Relaxed crystal structures

NaHfSe2 (R-3m), relaxed in r2SCAN+rVV10:
{"group": "R-3m", "cell": {"a": 3.777, "c": 21.119}, "sites": [["Hf", "3a", 0, 0, 0], ["Na", "3b", 0, 0, 0.5], ["Se", "6c", 0, 0, 0.2578]]}

RbHfSe2 (R-3m), relaxed in r2SCAN+rVV10:
{"group": "R-3m", "cell": {"a": 3.868, "c": 23.934}, "sites": [["Hf", "3a", 0, 0, 0], ["Rb", "3b", 0, 0, 0.5], ["Se", "6c", 0, 0, 0.2688]]}

NaHfSe2 (P63/mmc), relaxed in r2SCAN+rVV10:
{"group": "P6_3/mmc", "cell": {"a": 3.707, "c": 14.569}, "sites": [["Na", "2a", 0, 0, 0], ["Hf", "2d", "1/3", "2/3", 0.75], ["Se", "4f", "1/3", "2/3", 0.1352]]}

NaHfSeS (R-3m), relaxed in r2SCAN+rVV10:
{"group": "R-3m", "cell": {"a": 3.698, "c": 41.328}, "sites": [["Hf", "3a", 0, 0, 0], ["Hf", "3b", 0, 0, 0.5], ["Na", "6c", 0, 0, 0.254], ["S", "6c", 0, 0, 0.3692], ["Se", "6c", 0, 0, 0.1273]]}

NaHfSe2 (P-3m1), relaxed in LDA:
{"group": "P-3m1", "cell": {"a": 3.673, "c": 7.172}, "sites": [["Hf", "1a", 0, 0, 0], ["Na", "1b", 0, 0, 0.5], ["Se", "2d", "1/3", "2/3", 0.2252]]}

LiHfSe2 (R-3m), relaxed in r2SCAN+rVV10:
{"group": "R-3m", "cell": {"a": 3.713, "c": 19.623}, "sites": [["Hf", "3a", 0, 0, 0], ["Li", "3b", 0, 0, 0.5], ["Se", "6c", 0, 0, 0.2501]]}

BaHf2Se4 (C2/m), relaxed in r2SCAN+rVV10:
{"group": "C2/m", "cell": {"a": 15.264, "b": 3.864, "c": 6.435, "beta": 95.93}, "sites": [["Ba", "2a", 0, 0, 0], ["Hf", "4i", 0.2552, 0, 0.7425], ["Se", "4i", 0.1418, 0, 0.3991], ["Se", "4i", 0.6506, 0, 0.8771]]}

K2Hf3Se6 (C2/m), relaxed in r2SCAN+rVV10:
{"group": "C2/m", "cell": {"a": 6.543, "b": 11.335, "c": 8.133, "beta": 105.62}, "sites": [["Hf", "2a", 0, 0, 0], ["Hf", "4g", 0, 0.3322, 0], ["K", "4h", 0, 0.1663, 0.5], ["Se", "4i", 0.7302, 0, 0.2007], ["Se", "8j", 0.7359, 0.3351, 0.2016]]}

KHfSe2 (R-3m), relaxed in r2SCAN:
{"group": "R-3m", "cell": {"a": 3.87, "c": 23.101}, "sites": [["Hf", "3a", 0, 0, 0], ["K", "3b", 0, 0, 0.5], ["Se", "6c", 0, 0, 0.2661]]}

KHfSeS (P21/m), relaxed in r2SCAN+rVV10:
{"group": "P2_1/m", "cell": {"a": 6.537, "b": 3.769, "c": 7.806, "beta": 106.24}, "sites": [["Hf", "2e", 0.2665, 0.25, 0.0001], ["K", "2e", 0.7377, 0.25, 0.4936], ["S", "2e", 0.5194, 0.25, 0.8019], ["Se", "2e", 0.9867, 0.25, 0.205]]}

Hf2BSe (P63/mmc), relaxed in LDA:
{"group": "P6_3/mmc", "cell": {"a": 3.47, "c": 12.304}, "sites": [["Hf", "4f", "1/3", "2/3", 0.1001], ["Se", "2d", "1/3", "2/3", 0.75], ["B", "2a", 0, 0, 0]]}

K2Hf3Se3S3 (Cm), relaxed in r2SCAN+rVV10:
{"group": "Cm", "cell": {"a": 6.411, "b": 11.105, "c": 7.973, "beta": 105.57}, "sites": [["Hf", "2a", 0, 0, 0], ["Hf", "4b", -0.0014, 0.3328, 0], ["K", "4b", 0.9919, 0.1665, 0.4791], ["S", "2a", 0.7262, 0, 0.1874], ["S", "4b", 0.7296, 0.3344, 0.1881], ["Se", "2a", 0.2657, 0, 0.7892], ["Se", "4b", 0.2603, 0.3351, 0.7894]]}
